Relaxed structures from a DFT study of these cases:
- a 2-atom Sb cluster on bare α-Al2O3(0001)
- a single Sb adatom on bare α-Al2O3(0001)
- a 3-atom Sb cluster on bare α-Al2O3(0001)
- a 4-atom Sb cluster on bare α-Al2O3(0001)
- a 5-atom Sb cluster on bare α-Al2O3(0001)
- a 6-atom Sb cluster on bare α-Al2O3(0001)

They can include metastable forms and reference structures, such as a clean host or a free molecule. Learned potentials proposed many of the starting structures, and made any amorphous part.

A slab (Al56O84Sb4), relaxed in r2SCAN+rVV10 with the first 35 atoms held:
144
Lattice="12.5758 0 0 -6.2879 10.891 0 0 0 25.3" pbc="T T F"
Al 0.001 0 2
Al 8.085 1.556 2
Al 3.594 3.112 2
Al -0.897 4.668 2
Al 7.187 6.224 2
Al 2.696 7.78 2
Al -1.796 9.336 2
O 11.002 0.59 2.137
O 1.299 1.069 2.137
O 3.871 1.453 2.137
O 6.511 2.146 2.137
O 9.383 2.625 2.137
O -0.621 3.009 2.137
O 2.019 3.702 2.137
O 4.892 4.181 2.137
O 7.464 4.565 2.137
O -2.472 5.258 2.137
O 0.401 5.737 2.137
O 2.972 6.121 2.137
O 5.612 6.814 2.137
O -4.091 7.293 2.137
O -1.519 7.677 2.137
O 1.121 8.369 2.137
O 3.994 8.848 2.137
O 6.565 9.233 2.137
O -3.37 9.925 2.137
O -0.498 10.404 2.137
O 2.074 10.789 2.137
Al 5.39 1.038 3.002
Al 0.899 2.593 3.002
Al 8.984 4.149 3.002
Al 4.492 5.705 3.002
Al 0.001 7.261 3.002
Al -4.49 8.817 3.002
Al 3.594 10.373 3.002
Al 2.695 0.519 3.284
Al 10.779 2.076 3.284
Al 6.29 3.63 3.283
Al 1.797 5.186 3.284
Al -2.694 6.741 3.283
Al 5.39 8.298 3.283
Al 0.9 9.854 3.283
O 4.277 0.063 4.283
O 6.792 0.561 4.282
O 9.595 0.928 4.278
O -0.214 1.618 4.285
O 2.3 2.117 4.284
O 5.101 2.49 4.283
O 7.869 3.172 4.278
O 10.386 3.67 4.279
O 0.61 4.046 4.285
O 3.376 4.729 4.283
O 5.888 5.23 4.276
O 8.698 5.602 4.276
O -1.108 6.289 4.278
O 1.404 6.785 4.283
O 4.203 7.158 4.282
O 6.971 7.842 4.28
O -3.087 8.342 4.282
O -0.286 8.715 4.284
O 2.48 9.395 4.283
O 4.996 9.895 4.284
O -4.779 10.269 4.284
Al -0.001 0 5.179
Al 8.091 1.557 5.172
Al 3.592 3.113 5.178
Al -0.902 4.671 5.176
Al 7.188 6.218 5.163
Al 2.697 7.78 5.178
Al -1.795 9.337 5.177
Al 5.393 1.038 5.579
Al 0.895 2.595 5.585
Al 8.985 4.147 5.605
Al 4.492 5.705 5.581
Al 0.003 7.26 5.578
Al -4.492 8.817 5.581
Al 3.594 10.373 5.583
O 7.456 4.78 6.446
O 8.375 0.1 6.48
O 11.173 0.475 6.486
O 1.114 0.977 6.483
O 3.887 1.659 6.487
O 6.682 2.032 6.478
O 9.2 2.513 6.459
O -0.612 3.216 6.485
O 2.191 3.587 6.483
O 4.707 4.089 6.481
O -2.281 5.151 6.454
O 0.218 5.652 6.488
O 2.986 6.327 6.483
O 5.781 6.702 6.478
O 8.301 7.2 6.467
O -1.503 7.881 6.482
O 1.292 8.254 6.485
O 3.809 8.755 6.482
O 6.578 9.438 6.482
O -3.197 9.809 6.482
O -0.683 10.316 6.483
Al 2.693 0.517 7.48
Al 10.766 2.087 7.484
Al 6.306 3.635 7.46
Al 1.794 5.185 7.48
Al -2.698 6.726 7.454
Al 5.394 8.296 7.474
Al 0.903 9.859 7.478
Al 7.196 6.212 7.733
Al -0.003 0.003 7.761
Al 8.095 1.57 7.751
Al 3.599 3.112 7.762
Al -0.92 4.662 7.76
Al 2.7 7.779 7.761
Al -1.799 9.331 7.76
O 6.973 0.457 8.621
O 9.603 1.144 8.633
O -0.404 1.528 8.627
O 2.474 2.004 8.625
O 5.125 2.702 8.629
O 7.707 3.102 8.594
O -2.048 3.569 8.623
O 0.611 4.255 8.625
O 3.194 4.634 8.628
O 6.074 5.114 8.619
O 8.716 5.779 8.567
O -1.304 6.192 8.63
O 1.582 6.669 8.626
O 4.221 7.364 8.627
O 6.794 7.733 8.62
O -2.918 8.215 8.623
O -0.276 8.922 8.622
O 2.297 9.303 8.625
O 5.172 9.779 8.628
O -4.77 10.472 8.627
O -2.198 10.856 8.626
Al 5.391 1.036 8.717
Al 0.897 2.596 8.747
Al 4.495 5.704 8.743
Al 0.005 7.26 8.704
Al 3.596 10.374 8.744
Al -4.49 8.813 8.763
Al 8.979 4.154 9.045
Sb -3.079 5.836 11.526
Sb 7.221 4.053 11.617
Sb 6.913 6.811 12.054
Sb 8.259 5.196 13.991

A slab (Al56O84Sb4), relaxed in PBEsol with the first 35 atoms held:
144
Lattice="12.5758 0 0 -6.2879 10.891 0 0 0 25.3" pbc="T T F"
Al 0.001 0 2
Al 8.085 1.556 2
Al 3.594 3.112 2
Al -0.897 4.668 2
Al 7.187 6.224 2
Al 2.696 7.78 2
Al -1.796 9.336 2
O 11.002 0.59 2.137
O 1.299 1.069 2.137
O 3.871 1.453 2.137
O 6.511 2.146 2.137
O 9.383 2.625 2.137
O -0.621 3.009 2.137
O 2.019 3.702 2.137
O 4.892 4.181 2.137
O 7.464 4.565 2.137
O -2.472 5.258 2.137
O 0.401 5.737 2.137
O 2.972 6.121 2.137
O 5.612 6.814 2.137
O -4.091 7.293 2.137
O -1.519 7.677 2.137
O 1.121 8.369 2.137
O 3.994 8.848 2.137
O 6.565 9.233 2.137
O -3.37 9.925 2.137
O -0.498 10.404 2.137
O 2.074 10.789 2.137
Al 5.39 1.038 3.002
Al 0.899 2.593 3.002
Al 8.984 4.149 3.002
Al 4.492 5.705 3.002
Al 0.001 7.261 3.002
Al -4.49 8.817 3.002
Al 3.594 10.373 3.002
Al 2.686 0.52 3.29
Al 10.786 2.074 3.299
Al 6.292 3.639 3.293
Al 1.795 5.191 3.297
Al -2.697 6.739 3.296
Al 5.389 8.296 3.302
Al 0.905 9.846 3.295
O 4.279 0.058 4.296
O 6.798 0.569 4.297
O 9.61 0.933 4.292
O -0.206 1.614 4.292
O 2.322 2.103 4.298
O 5.093 2.482 4.283
O 7.852 3.155 4.313
O 10.371 3.67 4.284
O 0.618 4.043 4.287
O 3.374 4.742 4.28
O 5.892 5.221 4.29
O 8.687 5.596 4.291
O -1.12 6.295 4.288
O 1.392 6.798 4.28
O 4.208 7.162 4.289
O 6.973 7.845 4.288
O -3.095 8.331 4.287
O -0.293 8.737 4.307
O 2.481 9.404 4.293
O 5 9.896 4.3
O -4.771 10.265 4.289
Al 8.127 1.536 5.203
Al 3.585 3.152 5.171
Al -0.9 4.668 5.182
Al 7.177 6.228 5.197
Al 2.696 7.779 5.196
Al -1.825 9.313 5.197
Al -6.275 10.885 5.203
Al 5.389 1.041 5.477
Al 0.886 2.588 5.634
Al 8.977 4.149 5.602
Al 4.49 5.717 5.644
Al 0.009 7.269 5.606
Al -4.509 8.804 5.604
Al 3.617 10.365 5.616
O 8.389 0.113 6.494
O 11.193 0.489 6.515
O 1.14 0.958 6.488
O 9.168 2.529 6.516
O -0.646 3.226 6.454
O 2.223 3.542 6.478
O 4.709 4.044 6.46
O 7.464 4.766 6.5
O -2.315 5.149 6.495
O 0.214 5.648 6.474
O 2.953 6.341 6.457
O 5.806 6.711 6.478
O 8.298 7.2 6.508
O -1.507 7.909 6.499
O 1.294 8.273 6.505
O 3.819 8.755 6.512
O 6.585 9.439 6.521
O -3.195 9.8 6.486
O 3.959 1.612 6.593
O 6.57 1.997 6.586
O -0.678 10.406 6.566
Al 2.669 0.486 7.476
Al 10.833 2.086 7.535
Al 6.268 3.701 7.495
Al 1.806 5.182 7.492
Al -2.712 6.731 7.504
Al 5.38 8.277 7.536
Al 0.95 9.834 7.555
Al 0.011 0.043 7.812
Al 8.119 1.547 7.833
Al 3.551 3.15 7.78
Al -0.88 4.655 7.762
Al 7.13 6.218 7.809
Al 2.73 7.739 7.801
Al -1.804 9.31 7.824
Al 5.426 0.992 8.01
O 4.101 0.003 8.604
O 6.959 0.444 8.625
O 0.642 4.233 8.564
O 3.21 4.67 8.565
O 5.988 5.114 8.647
O -1.312 6.181 8.637
O 9.642 1.144 8.684
O -0.323 1.586 8.656
O 5.104 2.644 8.677
O 7.661 3.094 8.654
O -2.01 3.562 8.657
O 8.678 5.819 8.659
O 1.583 6.657 8.66
O 4.234 7.314 8.651
O 6.766 7.735 8.69
O -2.919 8.214 8.678
O -0.269 8.909 8.66
O 2.322 9.282 8.679
O 5.203 9.788 8.68
O -4.748 10.476 8.668
O 2.476 1.982 8.763
Al 8.984 4.159 8.753
Al 0.003 7.239 8.782
Al -4.506 8.798 8.777
Al 3.619 10.363 8.818
Al 0.864 2.699 9.326
Al 4.434 5.691 9.281
Sb 3.039 1.083 10.791
Sb 5.464 2.693 10.833
Sb 3.933 4.817 11.813
Sb 1.533 3.172 11.922

A slab (Al56O84Sb4), relaxed in rev-vdW-DF2 with the first 35 atoms held:
144
Lattice="12.5758 0 0 -6.2879 10.891 0 0 0 25.3" pbc="T T F"
Al 0.001 0 2
Al 8.085 1.556 2
Al 3.594 3.112 2
Al -0.897 4.668 2
Al 7.187 6.224 2
Al 2.696 7.78 2
Al -1.796 9.336 2
O 11.002 0.59 2.137
O 1.299 1.069 2.137
O 3.871 1.453 2.137
O 6.511 2.146 2.137
O 9.383 2.625 2.137
O -0.621 3.009 2.137
O 2.019 3.702 2.137
O 4.892 4.181 2.137
O 7.464 4.565 2.137
O -2.472 5.258 2.137
O 0.401 5.737 2.137
O 2.972 6.121 2.137
O 5.612 6.814 2.137
O -4.091 7.293 2.137
O -1.519 7.677 2.137
O 1.121 8.369 2.137
O 3.994 8.848 2.137
O 6.565 9.233 2.137
O -3.37 9.925 2.137
O -0.498 10.404 2.137
O 2.074 10.789 2.137
Al 5.39 1.038 3.002
Al 0.899 2.593 3.002
Al 8.984 4.149 3.002
Al 4.492 5.705 3.002
Al 0.001 7.261 3.002
Al -4.49 8.817 3.002
Al 3.594 10.373 3.002
Al 2.686 0.52 3.299
Al 10.787 2.074 3.306
Al 6.293 3.639 3.302
Al 1.795 5.191 3.304
Al -2.697 6.739 3.303
Al 5.389 8.296 3.31
Al 0.905 9.846 3.303
O 4.279 0.058 4.308
O 6.798 0.569 4.308
O 9.611 0.934 4.299
O -0.206 1.614 4.302
O 2.324 2.103 4.309
O 5.093 2.483 4.296
O 7.851 3.154 4.323
O 10.373 3.67 4.295
O 0.619 4.044 4.296
O 3.373 4.741 4.291
O 5.892 5.22 4.299
O 8.688 5.595 4.3
O -1.12 6.295 4.297
O 1.393 6.798 4.29
O 4.207 7.163 4.298
O 6.971 7.843 4.298
O -3.095 8.33 4.295
O -0.294 8.739 4.318
O 2.48 9.404 4.301
O 5 9.895 4.307
O -4.772 10.266 4.298
Al 8.13 1.535 5.213
Al 3.584 3.153 5.186
Al -0.898 4.67 5.194
Al 7.178 6.226 5.209
Al 2.696 7.781 5.208
Al -1.828 9.312 5.208
Al -6.277 10.884 5.214
Al 5.39 1.041 5.494
Al 0.886 2.587 5.648
Al 8.979 4.149 5.623
Al 0.009 7.269 5.626
Al -4.511 8.803 5.625
Al 3.617 10.364 5.634
Al 4.49 5.719 5.658
O 8.386 0.113 6.51
O 11.193 0.492 6.53
O 1.142 0.959 6.509
O 9.171 2.524 6.532
O -0.645 3.224 6.475
O 2.222 3.543 6.5
O 4.708 4.048 6.484
O 7.461 4.766 6.515
O -2.311 5.154 6.512
O 0.218 5.646 6.49
O 2.953 6.339 6.479
O 5.805 6.713 6.499
O 8.3 7.194 6.525
O -1.51 7.909 6.518
O 1.296 8.277 6.523
O 3.82 8.752 6.526
O 6.576 9.44 6.534
O -3.195 9.801 6.501
O 3.956 1.611 6.617
O 6.569 2.001 6.61
O -0.674 10.406 6.588
Al 2.667 0.481 7.495
Al 6.271 3.704 7.514
Al 1.805 5.182 7.515
Al -2.712 6.731 7.521
Al 10.83 2.085 7.551
Al 5.38 8.28 7.552
Al 0.952 9.834 7.572
Al 0.007 0.041 7.833
Al 3.549 3.149 7.809
Al -0.88 4.659 7.782
Al 7.134 6.219 7.83
Al 2.729 7.743 7.822
Al -1.805 9.307 7.845
Al 8.122 1.549 7.853
Al 5.425 0.993 8.045
O 4.101 -0.001 8.63
O 0.64 4.232 8.591
O 3.213 4.67 8.598
O 6.961 0.446 8.651
O 9.64 1.141 8.716
O -0.327 1.584 8.681
O 5.104 2.643 8.713
O 7.669 3.097 8.683
O -2.012 3.567 8.685
O 5.989 5.118 8.674
O 8.679 5.814 8.69
O -1.307 6.184 8.669
O 1.58 6.663 8.69
O 4.234 7.317 8.675
O 6.771 7.739 8.717
O -2.923 8.215 8.709
O -0.271 8.905 8.69
O 2.326 9.284 8.708
O 5.196 9.793 8.711
O -4.754 10.469 8.693
O 2.47 1.984 8.799
Al 8.987 4.159 8.862
Al 0.003 7.24 8.884
Al -4.504 8.798 8.888
Al 3.616 10.365 8.915
Al 4.436 5.698 9.311
Al 0.855 2.698 9.356
Sb 3.034 1.069 10.856
Sb 5.476 2.69 10.892
Sb 3.94 4.848 11.871
Sb 1.503 3.179 11.975

A slab (Al56O84Sb4), relaxed in PBEsol with the first 35 atoms held:
144
Lattice="12.5758 0 0 -6.2879 10.891 0 0 0 25.3" pbc="T T F"
Al 0.001 0 2
Al 8.085 1.556 2
Al 3.594 3.112 2
Al -0.897 4.668 2
Al 7.187 6.224 2
Al 2.696 7.78 2
Al -1.796 9.336 2
O 11.002 0.59 2.137
O 1.299 1.069 2.137
O 3.871 1.453 2.137
O 6.511 2.146 2.137
O 9.383 2.625 2.137
O -0.621 3.009 2.137
O 2.019 3.702 2.137
O 4.892 4.181 2.137
O 7.464 4.565 2.137
O -2.472 5.258 2.137
O 0.401 5.737 2.137
O 2.972 6.121 2.137
O 5.612 6.814 2.137
O -4.091 7.293 2.137
O -1.519 7.677 2.137
O 1.121 8.369 2.137
O 3.994 8.848 2.137
O 6.565 9.233 2.137
O -3.37 9.925 2.137
O -0.498 10.404 2.137
O 2.074 10.789 2.137
Al 5.39 1.038 3.002
Al 0.899 2.593 3.002
Al 8.984 4.149 3.002
Al 4.492 5.705 3.002
Al 0.001 7.261 3.002
Al -4.49 8.817 3.002
Al 3.594 10.373 3.002
Al 2.695 0.519 3.296
Al 10.779 2.076 3.297
Al 6.291 3.631 3.295
Al 1.797 5.186 3.296
Al -2.694 6.741 3.295
Al 5.391 8.298 3.295
Al 0.9 9.854 3.295
O 4.276 0.064 4.292
O 6.793 0.56 4.291
O 9.597 0.928 4.285
O -0.215 1.619 4.293
O 2.3 2.115 4.294
O 5.102 2.49 4.292
O 7.868 3.174 4.287
O 10.386 3.669 4.288
O 0.611 4.047 4.295
O 3.375 4.73 4.292
O 5.886 5.229 4.284
O 8.699 5.602 4.285
O -1.108 6.291 4.286
O 1.403 6.783 4.292
O 4.205 7.158 4.291
O 6.97 7.842 4.289
O -3.088 8.34 4.291
O -0.285 8.716 4.293
O 2.479 9.396 4.292
O 4.996 9.893 4.293
O -4.777 10.269 4.293
Al -0.001 0 5.193
Al 8.092 1.558 5.186
Al 3.593 3.113 5.193
Al -0.903 4.671 5.19
Al 7.187 6.218 5.178
Al 2.697 7.779 5.192
Al -1.796 9.337 5.191
Al 5.394 1.039 5.591
Al 0.894 2.595 5.598
Al 8.984 4.147 5.621
Al 4.492 5.705 5.595
Al 0.003 7.26 5.59
Al -4.492 8.816 5.596
Al 3.594 10.373 5.596
O 8.376 0.099 6.5
O 11.171 0.475 6.505
O 1.114 0.978 6.502
O 3.889 1.657 6.506
O 6.681 2.032 6.499
O 9.2 2.512 6.476
O -0.612 3.215 6.506
O 2.19 3.586 6.502
O 4.708 4.09 6.502
O 7.455 4.78 6.465
O -2.28 5.153 6.472
O 0.216 5.655 6.51
O 2.987 6.325 6.501
O 5.78 6.701 6.5
O 8.301 7.2 6.489
O -1.502 7.88 6.503
O 1.29 8.253 6.504
O 3.809 8.757 6.501
O 6.578 9.437 6.5
O -3.199 9.809 6.5
O -0.683 10.317 6.502
Al 2.693 0.516 7.507
Al 10.763 2.089 7.513
Al 6.309 3.635 7.492
Al 1.793 5.184 7.508
Al -2.698 6.724 7.483
Al 5.394 8.296 7.503
Al 0.903 9.86 7.507
Al 12.572 0.003 7.788
Al 8.098 1.573 7.78
Al 3.599 3.112 7.789
Al -0.925 4.662 7.789
Al 7.196 6.209 7.762
Al 2.699 7.778 7.788
Al -1.8 9.331 7.787
O 7.702 3.098 8.637
O 8.718 5.785 8.606
O 6.982 0.453 8.655
Al 5.392 1.036 8.702
O 9.606 1.15 8.666
O -0.414 1.525 8.66
O 2.481 1.998 8.658
Al 0.896 2.596 8.736
O 5.127 2.71 8.662
O -2.046 3.565 8.662
O 0.61 4.264 8.658
O 3.185 4.63 8.662
O 6.081 5.107 8.659
Al 4.494 5.703 8.737
O -1.312 6.19 8.669
O 1.589 6.663 8.66
Al 0.005 7.26 8.687
O 4.222 7.373 8.661
O 6.784 7.728 8.656
O -2.91 8.208 8.656
O -0.275 8.931 8.655
O 2.289 9.299 8.659
O 5.18 9.772 8.662
Al 3.596 10.373 8.733
O -4.769 10.48 8.66
O -2.206 10.853 8.658
Al -4.491 8.811 8.762
Al 8.978 4.155 9.108
Sb -3.045 5.862 11.533
Sb 7.233 4.098 11.645
Sb 6.966 6.849 12.123
Sb 8.333 5.201 14.007

A slab (Al56O84Sb4), relaxed in rev-vdW-DF2 with the first 35 atoms held:
144
Lattice="12.5758 0 0 -6.2879 10.891 0 0 0 25.3" pbc="T T F"
Al 0.001 0 2
Al 8.085 1.556 2
Al 3.594 3.112 2
Al -0.897 4.668 2
Al 7.187 6.224 2
Al 2.696 7.78 2
Al -1.796 9.336 2
O 11.002 0.59 2.137
O 1.299 1.069 2.137
O 3.871 1.453 2.137
O 6.511 2.146 2.137
O 9.383 2.625 2.137
O -0.621 3.009 2.137
O 2.019 3.702 2.137
O 4.892 4.181 2.137
O 7.464 4.565 2.137
O -2.472 5.258 2.137
O 0.401 5.737 2.137
O 2.972 6.121 2.137
O 5.612 6.814 2.137
O -4.091 7.293 2.137
O -1.519 7.677 2.137
O 1.121 8.369 2.137
O 3.994 8.848 2.137
O 6.565 9.233 2.137
O -3.37 9.925 2.137
O -0.498 10.404 2.137
O 2.074 10.789 2.137
Al 5.39 1.038 3.002
Al 0.899 2.593 3.002
Al 8.984 4.149 3.002
Al 4.492 5.705 3.002
Al 0.001 7.261 3.002
Al -4.49 8.817 3.002
Al 3.594 10.373 3.002
Al 2.695 0.519 3.304
Al 10.779 2.076 3.304
Al 6.29 3.63 3.303
Al 1.797 5.186 3.304
Al -2.694 6.741 3.302
Al 5.39 8.298 3.303
Al 0.9 9.854 3.303
O 4.275 0.064 4.302
O 6.793 0.558 4.301
O 9.597 0.93 4.297
O -0.216 1.619 4.303
O 2.301 2.114 4.303
O 5.103 2.491 4.302
O 7.867 3.173 4.297
O 10.387 3.668 4.298
O 0.613 4.048 4.304
O 3.375 4.73 4.302
O 5.888 5.228 4.294
O 8.7 5.604 4.294
O -1.11 6.29 4.297
O 1.404 6.783 4.303
O 4.205 7.159 4.301
O 6.968 7.843 4.298
O -3.087 8.34 4.301
O -0.284 8.716 4.303
O 2.478 9.396 4.302
O 4.996 9.893 4.303
O -4.777 10.271 4.302
Al -0.001 0 5.203
Al 8.091 1.557 5.197
Al 3.593 3.113 5.203
Al -0.902 4.67 5.2
Al 7.188 6.219 5.188
Al 2.697 7.779 5.202
Al -1.796 9.336 5.201
Al 5.392 1.038 5.612
Al 0.895 2.595 5.618
Al 8.985 4.147 5.636
Al 4.492 5.705 5.614
Al 0.003 7.26 5.611
Al -4.492 8.817 5.614
Al 3.594 10.373 5.616
O 8.372 0.1 6.518
O 11.173 0.479 6.523
O 1.116 0.975 6.521
O 3.884 1.657 6.524
O 6.682 2.035 6.516
O 9.202 2.513 6.497
O -0.614 3.214 6.523
O 2.192 3.59 6.52
O 4.71 4.087 6.519
O 7.455 4.778 6.484
O -2.282 5.154 6.492
O 0.219 5.649 6.526
O 2.984 6.325 6.52
O 5.782 6.705 6.516
O 8.303 7.199 6.505
O -1.507 7.88 6.52
O 1.292 8.257 6.522
O 3.812 8.753 6.519
O 6.574 9.438 6.519
O -3.197 9.812 6.519
O -0.681 10.313 6.52
Al 2.693 0.517 7.522
Al 10.766 2.088 7.528
Al 6.306 3.635 7.505
Al 1.793 5.184 7.522
Al -2.698 6.726 7.498
Al 5.394 8.296 7.518
Al 0.903 9.86 7.521
Al -0.003 0.004 7.807
Al 8.095 1.571 7.798
Al 3.599 3.112 7.808
Al -0.921 4.662 7.807
Al 7.196 6.211 7.779
Al 2.7 7.779 7.806
Al -1.8 9.331 7.805
O 8.717 5.782 8.628
O 6.978 0.454 8.685
O 9.603 1.148 8.696
O -0.409 1.525 8.691
O 2.478 2.002 8.688
O 5.124 2.707 8.693
O 7.703 3.1 8.657
O -2.046 3.567 8.684
O 0.611 4.26 8.689
O 3.189 4.631 8.691
O 6.078 5.112 8.683
O -1.308 6.19 8.696
O 1.588 6.666 8.689
O 4.22 7.37 8.691
O 6.79 7.731 8.684
O -2.913 8.212 8.687
O -0.276 8.929 8.685
O 2.292 9.3 8.688
O 5.177 9.776 8.692
O -4.77 10.477 8.689
O -2.203 10.853 8.688
Al 5.391 1.035 8.804
Al 0.897 2.596 8.835
Al 4.494 5.704 8.83
Al 0.006 7.261 8.791
Al -4.49 8.813 8.849
Al 3.595 10.373 8.832
Al 8.979 4.154 9.128
Sb -3.05 5.846 11.594
Sb 7.226 4.05 11.693
Sb 6.922 6.83 12.135
Sb 8.285 5.2 14.082

A slab (Al56O84Sb5, net moment 1 μB), relaxed in r2SCAN+rVV10 with the first 35 atoms held:
145
Lattice="12.5758 0 0 -6.2879 10.891 0 0 0 25.3" pbc="T T F"
Al 0.001 0 2
Al 8.085 1.556 2
Al 3.594 3.112 2
Al -0.897 4.668 2
Al 7.187 6.224 2
Al 2.696 7.78 2
Al -1.796 9.336 2
O 11.002 0.59 2.137
O 1.299 1.069 2.137
O 3.871 1.453 2.137
O 6.511 2.146 2.137
O 9.383 2.625 2.137
O -0.621 3.009 2.137
O 2.019 3.702 2.137
O 4.892 4.181 2.137
O 7.464 4.565 2.137
O -2.472 5.258 2.137
O 0.401 5.737 2.137
O 2.972 6.121 2.137
O 5.612 6.814 2.137
O -4.091 7.293 2.137
O -1.519 7.677 2.137
O 1.121 8.369 2.137
O 3.994 8.848 2.137
O 6.565 9.233 2.137
O -3.37 9.925 2.137
O -0.498 10.404 2.137
O 2.074 10.789 2.137
Al 5.39 1.038 3.002
Al 0.899 2.593 3.002
Al 8.984 4.149 3.002
Al 4.492 5.705 3.002
Al 0.001 7.261 3.002
Al -4.49 8.817 3.002
Al 3.594 10.373 3.002
Al 2.696 0.521 3.284
Al 10.778 2.072 3.284
Al 6.288 3.631 3.285
Al 1.801 5.178 3.276
Al -2.7 6.744 3.282
Al 5.395 8.297 3.282
Al 0.899 9.862 3.282
O 4.273 0.066 4.274
O 6.792 0.557 4.279
O 9.582 0.927 4.287
O -0.223 1.624 4.288
O 2.291 2.124 4.268
O 5.104 2.487 4.268
O 7.875 3.177 4.28
O 10.381 3.664 4.282
O 0.599 4.059 4.288
O 3.376 4.737 4.268
O 5.9 5.232 4.277
O 8.701 5.602 4.283
O -1.106 6.275 4.286
O 1.401 6.794 4.283
O 4.216 7.16 4.272
O 6.986 7.843 4.276
O -3.065 8.336 4.3
O -0.292 8.705 4.286
O 2.462 9.384 4.301
O 4.987 9.893 4.283
O -4.775 10.261 4.277
Al 8.071 1.56 5.186
Al 3.597 3.114 5.155
Al -0.919 4.645 5.178
Al 7.192 6.228 5.183
Al 2.732 7.766 5.173
Al -1.791 9.372 5.193
Al -6.286 10.886 5.175
Al 0.001 7.254 5.482
Al 5.384 1.053 5.617
Al 0.9 2.582 5.609
Al 8.969 4.146 5.589
Al 4.517 5.698 5.603
Al -4.485 8.813 5.59
Al 3.578 10.378 5.591
O 1.113 0.951 6.45
O 3.846 1.676 6.442
O 2.18 3.61 6.445
O 4.706 4.067 6.434
O 2.975 6.357 6.429
O 8.357 0.098 6.5
O 11.163 0.479 6.475
O 6.697 2.049 6.46
O 9.203 2.539 6.495
O -0.592 3.255 6.51
O 7.472 4.774 6.485
O -2.299 5.134 6.478
O 0.237 5.679 6.53
O 5.804 6.715 6.455
O 8.313 7.199 6.487
O 3.775 8.752 6.482
O 6.574 9.431 6.48
O -3.182 9.799 6.486
O -0.695 10.304 6.458
O -1.423 7.82 6.554
O 1.196 8.192 6.588
Al 1.88 5.188 7.375
Al 2.695 0.556 7.478
Al 10.78 2.073 7.491
Al 6.252 3.632 7.487
Al -2.715 6.732 7.521
Al 5.384 8.277 7.487
Al 0.858 9.911 7.547
Al 0.002 0.01 7.743
Al 3.59 3.112 7.724
Al 8.049 1.569 7.772
Al -0.911 4.652 7.769
Al 7.155 6.215 7.767
Al 2.713 7.769 7.796
Al -1.805 9.405 7.814
Al -0.032 7.324 8.063
O 3.208 4.671 8.521
O 4.092 0.04 8.616
O 6.912 0.493 8.637
O 9.588 1.151 8.632
O -0.392 1.543 8.577
O 2.435 2.046 8.594
O 5.091 2.688 8.598
O 7.664 3.09 8.64
O 6.026 5.12 8.606
O 8.693 5.807 8.639
O -1.255 6.197 8.586
O 1.514 6.628 8.602
O 4.218 7.319 8.606
O 6.781 7.748 8.632
O -2.924 8.244 8.623
O -0.287 8.935 8.619
O 2.292 9.302 8.639
O 5.162 9.784 8.61
O -4.771 10.494 8.628
O -2.017 3.566 8.662
Al -4.502 8.828 8.747
Al 3.588 10.382 8.745
Al 8.97 4.146 8.754
O 0.643 4.244 8.798
Al 5.366 1.077 9.135
Al 4.487 5.686 9.108
Al 0.892 2.487 9.189
Sb 0.817 5.387 10.619
Sb 3.562 5.63 11.675
Sb 3.345 2.921 11.76
Sb 0.631 2.688 11.89
Sb 5.29 1.068 11.959
